Relaxed point defects in TlPO2F2 (Cmcm)

Each is one defect in a periodic cell, named by the atoms that it adds and removes. Nearby atoms may have rearranged, and its site needn't be the most stable one. Unless it was free, the lattice is the bulk crystal's, which may come from another functional.

One F vacancy (F15O16P8Tl8, charge -1), loosely relaxed in r2SCAN+rVV10:
47
Lattice="6.2824 7.4707 0 6.2824 -7.4707 0 6.2824 0 -8.2672" pbc="T T T"
Tl 12.559 -6.604 -8.175
Tl 9.451 -3.682 -8.249
Tl 15.677 -3.701 -8.228
Tl 12.561 -0.103 -8.17
F 9.368 -0.969 -7.391
F 15.746 -0.979 -7.393
F 12.567 2.724 -7.366
P 12.56 -3.951 -6.468
O 11.288 -3.096 -6.302
O 13.839 -3.106 -6.288
O 10.695 -6.671 -6.189
O 7.584 -3.023 -6.156
P 9.419 0.061 -6.206
P 15.703 0.052 -6.208
O 10.727 0.736 -6.211
O 14.395 0.728 -6.207
O 8.145 0.81 -6.179
P 12.568 3.748 -6.166
O 11.269 4.449 -6.152
F 9.387 -0.985 -5.032
F 12.571 2.68 -5.009
F 9.458 6.478 -5.032
F 6.266 2.711 -4.934
Tl 9.71 -3.759 -4.332
Tl 9.139 3.713 -4.332
Tl 6.279 0.066 -4.17
Tl 12.561 -0.007 -3.953
F 9.535 -6.475 -3.26
F 9.314 1.001 -3.255
F 6.272 -2.86 -3.245
F 12.562 -2.715 -3.212
O 10.645 -0.772 -2.163
O 8.196 6.698 -2.17
P 3.198 -0.059 -2.089
P 9.362 -0.055 -2.085
O 7.58 -4.558 -1.974
P 6.288 -3.844 -2.028
O 4.502 -0.748 -2.032
O 8.054 -0.738 -2.032
O 11.287 2.897 -1.96
O 4.984 3.012 -2.023
O 7.572 3.004 -2.034
P 6.28 3.719 -2.02
F 6.287 -2.748 -0.898
F 3.143 0.974 -0.9
F 9.418 0.978 -0.894
F 6.29 4.765 -0.852

O in place of one P atom (F16O17P7Tl8, charge -3), loosely relaxed in r2SCAN+rVV10:
48
Lattice="6.2824 7.4707 0 6.2824 -7.4707 0 6.2824 0 -8.2672" pbc="T T T"
F 12.446 -5.067 -8.173
Tl 10.212 -3.844 -8.17
Tl 6.272 -0.007 -8.212
Tl 14.715 -4.037 -7.966
Tl 12.583 -0.286 -7.923
F 9.234 -0.961 -7.353
F 15.908 -0.99 -7.377
F 12.554 2.534 -7.381
O 12.479 -2.708 -6.563
O 7.606 -3.15 -6.305
P 12.58 3.648 -6.252
O 11.284 4.344 -6.258
P 15.866 0.024 -6.178
P 9.268 0.07 -6.17
O 8 0.834 -6.204
O 14.6 0.768 -6.201
O 10.88 -6.736 -6.136
O 10.558 0.771 -6.147
O 13.686 -2.132 -6.008
O 11.345 -2.122 -5.892
F 12.59 2.621 -5.051
F 9.178 -0.957 -4.986
F 9.575 6.445 -5.011
Tl 10.241 -3.947 -4.562
F 6.336 2.663 -4.547
Tl 8.66 3.626 -4.486
Tl 12.564 -0.295 -4.341
Tl 6.286 0.371 -3.972
F 6.386 -2.646 -3.538
F 9.456 -6.574 -3.219
F 9.371 0.998 -3.199
F 6.266 4.717 -2.981
O 7.574 -4.47 -2.371
P 6.301 -3.733 -2.403
O 11.233 3.15 -2.43
O 10.687 -0.796 -2.125
O 8.179 6.57 -2.094
P 3.133 -0.11 -2.011
P 9.445 -0.021 -2.001
O 4.467 -0.713 -1.858
O 5.03 2.839 -1.923
O 7.632 2.959 -1.881
P 6.298 3.587 -1.872
O 8.116 -0.624 -1.825
F 6.334 -2.691 -1.196
F 2.946 0.976 -0.877
F 9.657 1.046 -0.852
F 6.237 4.601 -0.671
